Relaxed surfaces of Pt7Ni2 (P-31m)

Miller indices refer to the conventional cell with roughly a = 4.8 Å, c = 6.6 Å. A slab's termination, or an adsorbate's site, needn't be the most stable one. Unless it was free, the lattice is the bulk crystal's, which may come from another functional.

A (0001) slab (4 Ni and 14 Pt atoms), relaxed in r2SCAN:
18
Lattice="4.765 0 0 -2.3825 4.1266 0 0 0 25.1695" pbc="T T F"
Pt 1.619 0 7.141
Pt -0.809 1.402 7.141
Pt 1.573 2.725 7.141
Pt 0 0 9.275
Ni 2.382 1.376 9.274
Ni 0 2.751 9.274
Pt 3.146 0 11.401
Pt 0.809 1.402 11.401
Pt -1.573 2.725 11.401
Pt 1.619 0 13.768
Pt -0.809 1.402 13.768
Pt 1.573 2.725 13.768
Pt 0 0 15.895
Ni 2.382 1.376 15.896
Ni 0 2.751 15.896
Pt 3.146 0 18.028
Pt 0.809 1.402 18.028
Pt -1.573 2.725 18.028

A (2-1-11) slab (20 Ni and 70 Pt atoms), relaxed in r2SCAN:
90
Lattice="8.2532 0 0 0 14.1552 0 0 0 23.2701" pbc="T T F"
Pt 2.76 4.715 7.144
Pt 5.493 4.715 7.144
Pt 4.127 7.06 7.123
Pt 1.367 11.793 7.144
Pt 6.887 11.793 7.144
Pt 0 14.138 7.123
Pt 1.393 2.267 7.182
Pt 4.127 2.269 7.157
Pt 6.86 2.267 7.182
Pt 0 4.777 7.174
Ni 1.405 7.042 7.196
Ni 6.848 7.042 7.196
Pt 0 9.346 7.157
Pt 2.733 9.344 7.182
Pt 5.52 9.344 7.182
Pt 4.127 11.854 7.174
Ni 2.722 14.119 7.196
Ni 5.531 14.119 7.196
Ni 1.365 0.813 9.379
Pt 4.127 0.806 9.403
Ni 6.888 0.813 9.379
Pt 0 3.079 9.43
Pt 1.399 5.596 9.363
Pt 4.127 5.615 9.409
Pt 6.854 5.596 9.363
Pt 0 7.883 9.403
Ni 2.762 7.891 9.379
Ni 5.491 7.891 9.379
Pt 4.127 10.157 9.43
Pt 0 12.692 9.409
Pt 2.727 12.674 9.363
Pt 5.526 12.674 9.363
Pt 2.723 3.083 9.452
Pt 5.53 3.083 9.452
Pt 1.403 10.16 9.452
Pt 6.85 10.16 9.452
Pt 0 1.604 11.635
Ni 2.743 1.604 11.635
Ni 5.511 1.604 11.635
Pt 4.127 3.879 11.636
Pt 0 6.407 11.634
Pt 2.728 6.393 11.588
Pt 5.525 6.393 11.588
Ni 1.384 8.682 11.635
Pt 4.127 8.682 11.635
Ni 6.869 8.682 11.635
Pt 0 10.956 11.636
Pt 1.398 13.471 11.588
Pt 4.127 13.484 11.634
Pt 6.855 13.471 11.588
Pt 1.398 3.892 11.682
Pt 6.855 3.892 11.682
Pt 2.728 10.97 11.682
Pt 5.525 10.97 11.682
Pt 0 0.129 13.84
Pt 2.723 0.125 13.818
Pt 5.53 0.125 13.818
Pt 1.403 7.203 13.818
Pt 4.127 7.206 13.84
Pt 6.85 7.203 13.818
Ni 1.365 2.395 13.891
Pt 4.127 2.402 13.867
Ni 6.888 2.395 13.891
Pt 0 4.671 13.861
Pt 2.727 4.69 13.907
Pt 5.526 4.69 13.907
Pt 0 9.48 13.867
Ni 2.762 9.472 13.891
Ni 5.491 9.472 13.891
Pt 4.127 11.749 13.861
Pt 1.399 11.767 13.907
Pt 6.854 11.767 13.907
Pt 1.393 0.941 16.088
Pt 4.127 0.939 16.114
Pt 6.86 0.941 16.088
Pt 0 3.225 16.148
Ni 2.722 3.244 16.074
Ni 5.531 3.244 16.074
Pt 4.127 5.509 16.096
Pt 1.367 5.57 16.126
Pt 6.887 5.57 16.126
Pt 0 8.017 16.114
Pt 2.733 8.019 16.088
Pt 5.52 8.019 16.088
Ni 1.405 10.321 16.074
Pt 4.127 10.303 16.148
Ni 6.848 10.321 16.074
Pt 0 12.586 16.096
Pt 2.76 12.648 16.126
Pt 5.493 12.648 16.126
